Relaxed surfaces of Ag4Cs7 (C2/m)

Miller indices refer to the conventional cell with roughly a = 9.3 Å, b = 5.5 Å, c = 32.9 Å, beta = 100.0°. A slab's termination, or an adsorbate's site, needn't be the most stable one. Unless it was free, the lattice is the bulk crystal's, which may come from another functional.

A (001) slab (4 Ag and 7 Cs atoms), relaxed in PBEsol with the first 5 atoms held:
11
Lattice="5.4159 0 0 -2.6338 4.7324 0 0 0 44.0707" pbc="T T F"
Cs 1.951 2.037 12.497
Cs -0.766 3.634 16.827
Cs 4.567 0.499 21.157
Cs 1.832 2.107 25.464
Cs -0.921 3.726 30.049
Cs 4.702 0.42 8.163
Ag 3.007 1.416 32.518
Ag 0.3 1.415 32.974
Ag 1.692 3.782 32.974
Ag -1.017 3.782 33.378
Cs 3.007 1.416 35.795

A (001) slab (4 Ag and 7 Cs atoms), relaxed in PBEsol with the first 9 atoms held:
11
Lattice="5.4159 0 0 -2.6338 4.7324 0 0 0 44.3259" pbc="T T F"
Cs 4.567 0.499 12.52
Cs 1.832 2.107 16.827
Cs -0.921 3.726 21.412
Ag 3.114 1.353 23.903
Ag 0.406 1.353 24.328
Ag 1.797 3.719 24.328
Ag -0.911 3.719 24.753
Cs 3.125 1.347 27.244
Cs 0.372 2.965 31.829
Cs -0.766 3.634 8.19
Cs -2.363 4.573 36.136

A (112) slab (12 Ag and 21 Cs atoms), relaxed in PBEsol:
33
Lattice="5.4159 0 0 -1.2501 34.4348 0 0 0 27.7654" pbc="T T F"
Ag 2.395 30.246 8.226
Ag -0.333 30.351 8.264
Cs 0.687 3.754 9.468
Cs 3.541 8.341 9.533
Cs 0.915 12.956 9.54
Cs 3.665 17.57 9.549
Cs 0.957 22.171 9.593
Cs 3.669 27.188 9.561
Cs 1.386 33.235 9.657
Ag 1.037 29.82 10.555
Ag 3.75 30.405 10.706
Ag -0.326 28.738 12.641
Ag 2.399 29.169 12.799
Cs 3.643 2.193 13.809
Cs 1.219 25.554 13.767
Cs 0.958 6.795 13.871
Cs 3.696 11.445 13.883
Cs 1.019 16.094 13.894
Cs 3.75 20.697 13.957
Cs -0.492 31.771 13.998
Ag 3.743 28.156 14.967
Ag 1.052 28.587 15.124
Ag 2.393 26.92 17.059
Ag -0.31 27.504 17.211
Cs -0.659 24.09 18.109
Cs 1.02 0.719 18.172
Cs 3.728 5.319 18.216
Cs 1.061 9.934 18.226
Cs 3.851 14.549 18.233
Cs 2.473 30.137 18.204
Cs 1.289 19.135 18.297
Ag 1.06 26.973 19.501
Ag 3.748 27.079 19.539

A (110) slab (12 Ag and 21 Cs atoms), relaxed in PBEsol with the first 13 atoms held:
33
Lattice="5.4159 0 0 -1.1019 32.3754 0 0 0 30.8533" pbc="T T F"
Cs 3.733 24.122 12.908
Cs 0.878 6.77 13.228
Cs 0.997 19.703 14.174
Ag 2.45 31.118 14.214
Ag -0.258 31.541 14.247
Cs 3.541 2.072 14.482
Cs 3.696 15.261 15.427
Cs 3.852 28.45 16.371
Ag 1.133 31.356 16.606
Ag 3.841 31.78 16.639
Cs 0.979 10.819 16.68
Cs 1.099 23.752 17.626
Cs 3.66 6.399 17.946
Cs 3.133 28.495 7.646
Ag -0.265 30.849 9.541
Cs 3.663 20.233 9.558
Ag 2.399 31.154 9.585
Cs 0.002 1.866 9.902
Cs 0.948 15.708 10.757
Ag 3.812 31.399 11.887
Ag 1.094 32.016 11.861
Cs 3.632 11.223 12.022
Cs 0.939 28.618 12.073
Cs 1.038 1.904 18.78
Cs 3.761 19.298 18.832
Ag -0.22 30.881 18.992
Ag 2.479 31.498 18.967
Cs 1.028 14.814 20.096
Cs 1.975 28.655 20.951
Cs 3.73 10.289 21.295
Ag 3.892 31.743 21.268
Ag 1.14 32.048 21.312
Cs 4.259 2.027 23.208
